Relaxed structures from a DFT study of Pb on Ag's site at the top of the slip by 1/6[11-2] on (111) in Ag (Fm-3m)

They can include metastable forms and reference structures, such as a clean host or a free molecule. Learned potentials proposed many of the starting structures, and made any amorphous part.

A guest at one site (Ag107Pb), relaxed in r2SCAN with the slip held:
108
Lattice="8.7081 -5.0276 0 0 10.0552 0 0.7547 0.4357 21.4072" pbc="T T T"
Ag 5.81 -1.678 1.134
Ag 8.708 -1.674 1.13
Ag 1.452 0.838 1.122
Ag 4.356 0.837 1.128
Ag 7.257 0.837 1.141
Ag 5.801 3.349 1.134
Ag 2.902 3.354 1.128
Ag 8.707 3.35 1.13
Ag 1.452 5.87 1.134
Ag 4.354 5.866 1.141
Ag 7.255 5.865 1.13
Ag 2.904 8.378 1.13
Ag 8.708 -3.352 3.485
Ag 4.367 -0.845 3.486
Ag 7.264 -0.84 3.504
Ag 2.903 1.676 3.482
Ag 5.801 1.67 3.5
Ag 8.707 1.68 3.503
Ag 1.452 4.204 3.486
Ag 4.347 4.188 3.5
Ag 7.245 4.183 3.484
Ag 2.905 6.71 3.504
Ag 5.809 6.7 3.503
Ag 1.451 9.217 3.485
Ag 2.934 -0.016 5.818
Ag 1.453 2.549 5.818
Ag 8.677 5.01 5.82
Ag 7.264 -2.517 5.875
Ag 5.818 -0.01 5.867
Ag 8.711 0.009 5.873
Ag 4.349 2.511 5.864
Ag 7.243 2.505 5.862
Ag 2.9 5.044 5.867
Ag 5.791 5.021 5.862
Ag 1.452 7.549 5.875
Ag 4.363 7.539 5.873
Ag 4.431 0.845 8.248
Ag 5.8 3.348 8.245
Ag 8.654 3.291 8.249
Ag 2.947 3.415 8.248
Ag 7.177 5.849 8.249
Ag 5.811 -1.677 8.256
Ag 8.69 -1.632 8.268
Pb 1.45 0.837 8.288
Ag 7.264 0.827 8.252
Ag 1.454 5.871 8.256
Ag 4.348 5.878 8.252
Ag 2.932 8.341 8.268
Ag 6.56 -2.912 10.706
Ag 5.108 -0.403 10.708
Ag 8.004 -0.392 10.717
Ag 3.67 2.119 10.719
Ag 6.56 2.112 10.691
Ag 2.205 4.625 10.708
Ag 5.109 4.626 10.691
Ag 8.002 4.62 10.72
Ag 0.758 7.137 10.706
Ag 3.663 7.128 10.717
Ag 2.225 -0.436 10.799
Ag 0.735 2.145 10.799
Ag 5.104 -2.074 13.079
Ag 7.996 -2.069 13.103
Ag 0.748 0.432 13.105
Ag 3.663 0.442 13.101
Ag 6.558 0.444 13.077
Ag 8.014 2.946 13.074
Ag 2.214 2.951 13.101
Ag 5.118 2.955 13.076
Ag 0.756 5.457 13.079
Ag 3.663 5.457 13.077
Ag 6.558 5.467 13.074
Ag 2.206 7.959 13.103
Ag 6.555 -1.235 15.449
Ag 5.112 1.277 15.449
Ag 8.013 1.273 15.44
Ag 3.662 3.788 15.449
Ag 6.562 3.789 15.441
Ag 2.208 6.294 15.449
Ag 5.109 6.303 15.44
Ag 8.006 -3.754 15.453
Ag 3.658 -1.241 15.453
Ag 2.205 1.273 15.459
Ag 0.754 3.788 15.453
Ag 0.752 8.811 15.453
Ag 6.557 -2.916 17.813
Ag 2.205 -0.405 17.815
Ag 5.111 -0.401 17.814
Ag 8.011 -0.4 17.811
Ag 0.752 2.112 17.815
Ag 3.659 2.113 17.813
Ag 6.563 2.111 17.809
Ag 2.208 4.626 17.814
Ag 5.11 4.628 17.809
Ag 8.008 4.624 17.815
Ag 0.753 7.137 17.813
Ag 3.659 7.138 17.811
Ag 5.109 -2.081 20.178
Ag 8.01 -2.077 20.175
Ag 0.753 0.435 20.174
Ag 3.66 0.435 20.172
Ag 6.563 0.437 20.178
Ag 8.01 2.947 20.179
Ag 2.207 2.952 20.172
Ag 5.11 2.95 20.173
Ag 0.752 5.464 20.178
Ag 3.66 5.466 20.178
Ag 6.557 5.464 20.179
Ag 2.207 7.975 20.175

A guest at one site (Ag107Pb), relaxed in r2SCAN with the slip held:
108
Lattice="8.7081 -5.0276 0 0 10.0552 0 0.7547 0.4357 21.4072" pbc="T T T"
Ag 5.808 -1.671 1.132
Ag 8.711 -1.681 1.131
Ag 1.438 0.83 1.113
Ag 4.355 0.837 1.11
Ag 7.27 0.83 1.114
Ag 8.705 3.347 1.132
Ag 2.902 3.353 1.11
Ag 5.807 3.352 1.111
Ag 1.457 5.865 1.132
Ag 4.354 5.881 1.114
Ag 7.251 5.865 1.132
Ag 2.9 8.385 1.131
Ag 2.87 1.657 3.439
Ag 5.84 1.657 3.441
Ag 4.355 4.229 3.441
Ag 8.697 -3.358 3.498
Ag 4.354 -0.834 3.501
Ag 7.267 -0.844 3.499
Ag 8.719 1.669 3.5
Ag 1.455 4.188 3.501
Ag 7.253 4.187 3.499
Ag 2.903 6.716 3.499
Ag 5.804 6.716 3.5
Ag 1.44 9.211 3.498
Ag 7.256 -2.513 5.883
Ag 2.871 -0.057 5.883
Ag 5.837 -0.054 5.886
Ag 8.708 0.001 5.885
Ag 1.387 2.515 5.883
Pb 4.354 2.514 5.891
Ag 7.321 2.514 5.886
Ag 8.708 5.027 5.88
Ag 2.872 5.083 5.886
Ag 5.837 5.083 5.886
Ag 1.452 7.54 5.883
Ag 4.355 7.541 5.885
Ag 5.804 -1.685 8.273
Ag 8.694 -1.668 8.267
Ag 1.451 0.838 8.263
Ag 4.347 0.797 8.336
Ag 7.253 0.843 8.272
Ag 2.864 3.366 8.336
Ag 5.846 3.375 8.336
Ag 8.723 3.358 8.266
Ag 1.443 5.869 8.273
Ag 4.356 5.86 8.272
Ag 7.27 5.876 8.266
Ag 2.903 8.363 8.267
Ag 6.564 -2.921 10.708
Ag 2.21 -0.401 10.699
Ag 5.117 -0.417 10.733
Ag 8.012 -0.403 10.71
Ag 0.758 2.114 10.699
Ag 3.661 2.114 10.733
Ag 6.56 2.101 10.732
Ag 2.197 4.64 10.733
Ag 5.099 4.631 10.732
Ag 8.008 4.624 10.702
Ag 0.752 7.145 10.708
Ag 3.657 7.14 10.71
Ag 5.111 -2.084 13.08
Ag 8.013 -2.079 13.07
Ag 0.755 0.436 13.066
Ag 3.655 0.433 13.08
Ag 6.562 0.433 13.085
Ag 2.202 2.949 13.08
Ag 5.108 2.949 13.089
Ag 8.013 2.952 13.078
Ag 0.751 5.468 13.08
Ag 3.656 5.466 13.085
Ag 6.563 5.464 13.078
Ag 2.206 7.979 13.07
Ag 8.012 -3.752 15.438
Ag 3.655 -1.242 15.441
Ag 6.563 -1.243 15.441
Ag 2.203 1.272 15.442
Ag 5.109 1.271 15.445
Ag 8.013 1.275 15.443
Ag 0.752 3.787 15.441
Ag 3.655 3.789 15.445
Ag 6.562 3.788 15.442
Ag 2.205 6.305 15.441
Ag 5.111 6.302 15.443
Ag 0.757 8.815 15.438
Ag 6.562 -2.914 17.807
Ag 2.205 -0.405 17.807
Ag 5.109 -0.404 17.804
Ag 8.012 -0.405 17.807
Ag 0.752 2.112 17.807
Ag 3.655 2.11 17.802
Ag 6.563 2.111 17.802
Ag 2.205 4.626 17.804
Ag 5.11 4.628 17.802
Ag 8.012 4.626 17.803
Ag 0.757 7.14 17.807
Ag 3.655 7.141 17.807
Ag 5.109 -2.073 20.17
Ag 8.011 -2.079 20.177
Ag 0.75 0.433 20.17
Ag 3.656 0.434 20.165
Ag 6.562 0.434 20.165
Ag 2.204 2.949 20.165
Ag 5.109 2.95 20.158
Ag 8.014 2.948 20.166
Ag 0.759 5.461 20.17
Ag 3.657 5.466 20.165
Ag 6.56 5.466 20.166
Ag 2.205 7.977 20.177

A guest at one site (Ag107Pb), relaxed in r2SCAN with the slip held:
108
Lattice="8.7081 -5.0276 0 0 10.0552 0 0.7547 0.4357 21.4072" pbc="T T T"
Ag 5.816 -1.683 1.129
Ag 8.712 -1.678 1.129
Ag 1.418 0.819 1.068
Ag 4.389 0.818 1.069
Ag 7.267 0.831 1.129
Ag 5.802 3.35 1.129
Ag 8.697 3.346 1.128
Ag 2.903 3.392 1.069
Ag 1.451 5.878 1.129
Ag 4.353 5.878 1.129
Ag 7.246 5.859 1.128
Ag 2.903 8.384 1.129
Ag 8.644 -3.352 3.513
Ag 4.386 -0.893 3.514
Ag 7.257 -0.838 3.514
Pb 2.903 1.676 3.515
Ag 5.869 1.676 3.515
Ag 8.708 1.676 3.514
Ag 1.42 4.245 3.514
Ag 4.386 4.245 3.515
Ag 7.257 4.19 3.514
Ag 2.903 6.703 3.514
Ag 5.805 6.704 3.514
Ag 1.419 9.162 3.513
Ag 7.246 -2.506 5.898
Ag 5.802 0.003 5.899
Ag 8.697 0.007 5.899
Ag 7.267 2.52 5.899
Ag 2.903 5.023 5.899
Ag 5.816 5.034 5.899
Ag 8.712 5.03 5.898
Ag 1.453 7.528 5.898
Ag 4.354 7.529 5.899
Ag 2.902 -0.04 5.959
Ag 1.416 2.534 5.959
Ag 4.388 2.533 5.961
Ag 5.799 -1.675 8.267
Ag 8.693 -1.67 8.285
Ag 1.449 0.837 8.287
Ag 4.355 0.837 8.289
Ag 7.255 0.843 8.269
Ag 2.903 3.353 8.289
Ag 5.822 3.361 8.286
Ag 8.714 3.352 8.264
Ag 1.449 5.86 8.267
Ag 4.357 5.861 8.269
Ag 7.26 5.871 8.264
Ag 2.901 8.363 8.285
Ag 6.561 -2.916 10.699
Ag 2.206 -0.404 10.711
Ag 5.111 -0.405 10.71
Ag 8.009 -0.398 10.708
Ag 0.753 2.113 10.711
Ag 3.656 2.111 10.716
Ag 6.561 2.11 10.709
Ag 2.205 4.629 10.71
Ag 5.107 4.627 10.709
Ag 8.011 4.625 10.698
Ag 0.755 7.14 10.699
Ag 3.66 7.135 10.708
Ag 5.111 -2.08 13.07
Ag 8.009 -2.079 13.07
Ag 0.752 0.434 13.072
Ag 3.658 0.433 13.074
Ag 6.562 0.436 13.072
Ag 8.014 2.949 13.068
Ag 2.204 2.951 13.074
Ag 5.11 2.95 13.071
Ag 0.754 5.466 13.07
Ag 3.659 5.465 13.072
Ag 6.56 5.466 13.068
Ag 2.204 7.975 13.07
Ag 8.008 -3.753 15.436
Ag 3.657 -1.242 15.433
Ag 6.56 -1.243 15.436
Ag 2.204 1.273 15.431
Ag 5.112 1.273 15.431
Ag 8.014 1.274 15.436
Ag 0.753 3.788 15.433
Ag 3.658 3.79 15.431
Ag 6.561 3.788 15.432
Ag 2.204 6.303 15.436
Ag 5.111 6.303 15.436
Ag 0.754 8.812 15.436
Ag 6.559 -2.916 17.806
Ag 2.205 -0.404 17.795
Ag 5.111 -0.404 17.795
Ag 8.016 -0.405 17.8
Ag 0.753 2.111 17.795
Ag 3.658 2.112 17.787
Ag 6.563 2.111 17.795
Ag 2.205 4.628 17.795
Ag 5.109 4.628 17.795
Ag 8.007 4.623 17.8
Ag 0.754 7.139 17.806
Ag 3.657 7.144 17.8
Ag 0.741 0.428 20.15
Ag 3.658 0.435 20.147
Ag 2.205 2.951 20.147
Ag 5.11 2.95 20.148
Ag 5.111 -2.073 20.169
Ag 8.015 -2.083 20.168
Ag 6.573 0.428 20.151
Ag 8.008 2.945 20.169
Ag 0.76 5.463 20.169
Ag 3.657 5.479 20.151
Ag 6.554 5.463 20.169
Ag 2.203 7.983 20.168

A guest at one site (Ag107Pb), relaxed in r2SCAN with the slip held:
108
Lattice="8.7081 -5.0276 0 0 10.0552 0 0.7547 0.4357 21.4072" pbc="T T T"
Ag 5.805 -1.676 1.143
Ag 8.676 -1.621 1.143
Pb 1.451 0.838 1.143
Ag 4.418 0.838 1.144
Ag 7.257 0.838 1.143
Ag 8.676 3.296 1.142
Ag 2.934 3.407 1.144
Ag 5.805 3.352 1.143
Ag 1.451 5.866 1.143
Ag 4.354 5.866 1.143
Ag 7.193 5.866 1.142
Ag 2.934 8.325 1.143
Ag 4.35 -0.836 3.528
Ag 7.246 -0.831 3.528
Ag 5.816 1.683 3.529
Ag 8.709 1.663 3.528
Ag 1.451 4.185 3.528
Ag 4.365 4.196 3.529
Ag 7.26 4.192 3.528
Ag 2.903 6.691 3.528
Ag 5.795 6.711 3.528
Ag 8.673 -3.332 3.588
Ag 2.936 1.695 3.589
Ag 1.451 9.177 3.588
Ag 7.244 -2.506 5.913
Ag 2.903 -0.001 5.918
Ag 5.802 0.005 5.896
Ag 8.706 -0.005 5.895
Ag 1.451 2.515 5.918
Ag 4.368 2.522 5.914
Ag 7.262 2.514 5.895
Ag 2.905 5.023 5.896
Ag 5.809 5.032 5.895
Ag 8.706 5.027 5.916
Ag 1.451 7.526 5.913
Ag 4.349 7.542 5.895
Ag 5.801 -1.674 8.265
Ag 8.706 -1.674 8.27
Ag 1.451 0.838 8.278
Ag 4.357 0.838 8.269
Ag 7.258 0.838 8.259
Ag 8.707 3.349 8.269
Ag 2.904 3.354 8.269
Ag 5.811 3.355 8.265
Ag 1.451 5.86 8.265
Ag 4.355 5.866 8.259
Ag 7.254 5.866 8.269
Ag 2.903 8.377 8.27
Ag 6.558 -2.916 10.699
Ag 2.207 -0.405 10.704
Ag 5.111 -0.402 10.7
Ag 8.01 -0.399 10.698
Ag 0.753 2.114 10.704
Ag 3.658 2.112 10.699
Ag 6.562 2.109 10.696
Ag 2.207 4.627 10.7
Ag 5.108 4.628 10.696
Ag 8.009 4.624 10.701
Ag 0.753 7.138 10.699
Ag 3.66 7.137 10.698
Ag 5.109 -2.081 13.065
Ag 8.01 -2.077 13.063
Ag 0.753 0.435 13.061
Ag 3.661 0.435 13.06
Ag 6.563 0.436 13.065
Ag 8.01 2.946 13.065
Ag 2.207 2.953 13.06
Ag 5.11 2.95 13.061
Ag 0.753 5.465 13.065
Ag 3.659 5.465 13.065
Ag 6.557 5.464 13.065
Ag 2.206 7.976 13.063
Ag 8.009 -3.754 15.424
Ag 3.659 -1.242 15.424
Ag 6.564 -1.243 15.429
Ag 2.207 1.274 15.416
Ag 5.111 1.273 15.424
Ag 8.011 1.273 15.435
Ag 0.754 3.79 15.424
Ag 3.658 3.79 15.424
Ag 6.556 3.785 15.429
Ag 2.206 6.306 15.429
Ag 5.108 6.301 15.435
Ag 0.753 8.813 15.424
Ag 6.563 -2.921 17.797
Ag 2.207 -0.403 17.776
Ag 5.122 -0.41 17.78
Ag 8.017 -0.403 17.798
Ag 0.754 2.113 17.776
Ag 3.659 2.112 17.777
Ag 6.557 2.107 17.798
Ag 2.206 4.64 17.78
Ag 5.103 4.625 17.798
Ag 7.998 4.618 17.779
Ag 0.752 7.144 17.797
Ag 3.66 7.144 17.798
Ag 0.721 0.416 20.105
Ag 3.692 0.416 20.106
Ag 2.207 2.99 20.106
Ag 5.119 -2.085 20.166
Ag 8.015 -2.08 20.166
Ag 6.57 0.428 20.166
Ag 5.105 2.948 20.166
Ag 8 2.944 20.165
Ag 0.754 5.476 20.166
Ag 3.656 5.476 20.166
Ag 6.549 5.457 20.165
Ag 2.206 7.981 20.166

A guest at one site (Ag107Pb), relaxed in r2SCAN with the slip held:
108
Lattice="8.7081 -5.0276 0 0 10.0552 0 0.7547 0.4357 21.4072" pbc="T T T"
Ag 5.795 -1.669 1.157
Ag 8.708 -1.68 1.156
Ag 4.365 0.845 1.158
Ag 7.258 0.825 1.157
Ag 1.485 0.857 1.218
Ag 8.708 3.312 1.217
Ag 2.914 3.358 1.158
Ag 5.809 3.354 1.157
Ag 1.452 5.853 1.157
Ag 4.344 5.873 1.157
Ag 7.222 5.885 1.217
Ag 2.899 8.382 1.156
Ag 8.708 -3.351 3.547
Ag 4.351 -0.833 3.526
Ag 7.255 -0.843 3.524
Ag 2.916 1.684 3.544
Ag 5.811 1.676 3.525
Ag 8.708 1.661 3.543
Ag 1.454 4.184 3.526
Ag 4.357 4.194 3.525
Ag 7.255 4.189 3.545
Ag 2.898 6.704 3.524
Ag 5.792 6.711 3.543
Ag 1.452 9.216 3.547
Ag 7.255 -2.512 5.898
Ag 2.905 0 5.899
Ag 5.806 0 5.887
Ag 8.708 -0.005 5.894
Ag 1.453 2.515 5.899
Ag 4.359 2.516 5.894
Ag 7.256 2.511 5.898
Ag 2.903 5.028 5.887
Ag 5.803 5.029 5.898
Ag 8.707 5.027 5.906
Ag 1.452 7.539 5.898
Ag 4.35 7.544 5.894
Ag 5.805 -1.673 8.258
Ag 8.707 -1.674 8.26
Ag 1.453 0.839 8.261
Ag 4.358 0.837 8.258
Ag 7.255 0.836 8.258
Ag 8.708 3.349 8.263
Ag 2.904 3.355 8.258
Ag 5.805 3.352 8.263
Ag 1.453 5.864 8.258
Ag 4.351 5.865 8.258
Ag 7.254 5.867 8.263
Ag 2.904 8.378 8.26
Ag 6.559 -2.915 10.692
Ag 2.209 -0.403 10.689
Ag 5.112 -0.402 10.693
Ag 8.009 -0.4 10.693
Ag 0.755 2.115 10.689
Ag 3.657 2.112 10.689
Ag 6.559 2.108 10.694
Ag 2.208 4.627 10.693
Ag 5.105 4.626 10.694
Ag 8.01 4.624 10.691
Ag 0.755 7.138 10.692
Ag 3.658 7.136 10.693
Ag 0.755 0.436 13.046
Ag 5.113 -2.081 13.058
Ag 8.011 -2.075 13.053
Ag 3.66 0.435 13.053
Ag 6.559 0.435 13.065
Ag 5.104 2.947 13.058
Ag 8.01 2.948 13.053
Ag 2.206 2.952 13.053
Ag 0.755 5.468 13.058
Ag 3.657 5.463 13.065
Ag 6.558 5.463 13.053
Ag 2.208 7.975 13.053
Ag 8.011 -3.753 15.405
Ag 3.671 -1.248 15.409
Ag 6.565 -1.241 15.428
Ag 2.208 1.275 15.406
Ag 5.106 1.269 15.427
Ag 8.009 1.279 15.426
Ag 0.755 3.803 15.409
Ag 3.652 3.787 15.427
Ag 6.547 3.78 15.408
Ag 2.208 6.306 15.428
Ag 5.112 6.296 15.426
Ag 0.755 8.814 15.405
Ag 2.241 -0.422 17.735
Ag 0.755 2.152 17.735
Ag 7.978 4.606 17.734
Ag 6.564 -2.918 17.795
Ag 5.119 -0.409 17.795
Ag 8.011 -0.39 17.795
Ag 3.654 2.11 17.795
Ag 6.549 2.106 17.794
Ag 2.205 4.638 17.795
Ag 5.098 4.619 17.794
Ag 0.755 7.143 17.795
Ag 3.668 7.133 17.795
Ag 5.109 -2.078 20.18
Ag 7.98 -2.023 20.18
Pb 0.755 0.436 20.18
Ag 3.721 0.436 20.18
Ag 6.56 0.436 20.18
Ag 5.109 2.95 20.18
Ag 7.98 2.894 20.179
Ag 2.238 3.005 20.18
Ag 0.755 5.463 20.18
Ag 3.657 5.463 20.18
Ag 6.496 5.463 20.179
Ag 2.238 7.922 20.18
